Relaxed structures from a DFT study of these cases:
- the reaction Rh* + 2 HCl(g) + 3 CO(g) → RhCl2(CO)3(g) + H2(g) at the added Rh atom (originally bonded to 3 Rh) on Rh(111) with an adatom
- the added Rh atom (originally bonded to 3 Rh) carrying 2 Cl and 2 CO on Rh(111) with an adatom
- the etch reaction Rh(s) + 2 HCl(g) + 3 CO(g) → RhCl2(CO)3(g) + H2(g) of bulk Rh (Fm-3m)

They can include metastable forms and reference structures, such as a clean host or a free molecule. Learned potentials proposed many of the starting structures, and made any amorphous part.

A slab (3 C, 2 Cl, 3 O and 76 Rh atoms, net moment 2.1 μB), relaxed in r2SCAN+rVV10 with the first 25 atoms held:
84
Lattice="13.3927 0 0 6.6964 11.5985 0 0 0 25" pbc="T T F"
Rh 1.339 0.773 6
Rh 4.018 0.773 6
Rh 6.696 0.773 6
Rh 9.375 0.773 6
Rh 12.053 0.773 6
Rh 2.678 3.093 6
Rh 5.357 3.093 6
Rh 8.036 3.093 6
Rh 10.714 3.093 6
Rh 13.393 3.093 6
Rh 4.018 5.413 6
Rh 6.696 5.413 6
Rh 9.375 5.413 6
Rh 12.053 5.413 6
Rh 14.732 5.413 6
Rh 5.357 7.732 6
Rh 8.036 7.732 6
Rh 10.714 7.732 6
Rh 13.393 7.732 6
Rh 16.071 7.732 6
Rh 6.696 10.052 6
Rh 9.375 10.052 6
Rh 12.053 10.052 6
Rh 14.732 10.052 6
Rh 17.411 10.052 6
Rh 2.689 1.549 8.117
Rh 5.375 1.559 8.127
Rh 8.029 1.564 8.14
Rh 10.703 1.559 8.128
Rh 13.389 1.552 8.114
Rh 4.032 3.87 8.13
Rh 6.714 3.87 8.145
Rh 12.032 3.881 8.146
Rh 14.728 3.873 8.122
Rh 5.382 6.184 8.147
Rh 13.384 6.187 8.124
Rh 16.075 6.187 8.125
Rh 6.708 8.476 8.148
Rh 9.377 8.474 8.142
Rh 12.048 8.5 8.133
Rh 14.732 8.504 8.131
Rh 17.415 8.5 8.127
Rh 8.044 10.816 8.123
Rh 10.723 10.819 8.138
Rh 13.395 10.832 8.127
Rh 16.07 10.828 8.134
Rh 18.753 10.821 8.12
Rh 9.367 3.886 8.155
Rh 8.041 6.179 8.161
Rh 10.69 6.174 8.157
Rh 0.006 0.009 10.245
Rh 1.342 2.314 10.247
Rh 2.683 0.015 10.253
Rh 5.371 0.015 10.257
Rh 4.005 2.313 10.253
Rh 9.407 2.28 10.27
Rh 12.079 2.3 10.251
Rh 2.672 4.629 10.253
Rh 5.306 4.643 10.277
Rh 10.745 4.618 10.346
Rh 13.419 4.634 10.254
Rh 6.666 6.978 10.335
Rh 12.087 6.971 10.255
Rh 14.736 6.96 10.254
Rh 17.39 6.962 10.255
Rh 8.029 9.323 10.253
Rh 10.725 9.316 10.275
Rh 13.398 9.283 10.255
Rh 16.078 9.279 10.256
Rh 18.747 9.304 10.251
Rh 14.74 11.578 10.266
Rh 17.419 11.59 10.25
Rh 6.693 2.298 10.383
Rh 8.044 4.632 10.399
Rh 9.396 7.002 10.396
C 7.318 3.47 11.835
C 9.636 7.427 12.276
Cl 10.67 4.499 12.701
Cl 6.584 6.858 12.689
Rh 8.682 5.772 12.845
O 10.133 8.3 12.9
O 7.333 3.555 13.02
C 8.815 6.024 14.701
O 8.912 6.2 15.822

A molecule (3 C, 2 Cl, 3 O and 1 Rh atoms, net moment 1 μB), relaxed in r2SCAN+rVV10:
9
pbc="F F F"
Rh -0.246 -0.235 -0.005
Cl 0.91 -2.185 0.602
Cl -2.089 1.077 -0.631
C 1.167 1.094 0.029
O 1.985 1.878 0.045
C -0.014 -0.725 -1.867
O 0.128 -1.004 -2.951
C -0.771 -0.017 1.849
O -1.069 0.117 2.929
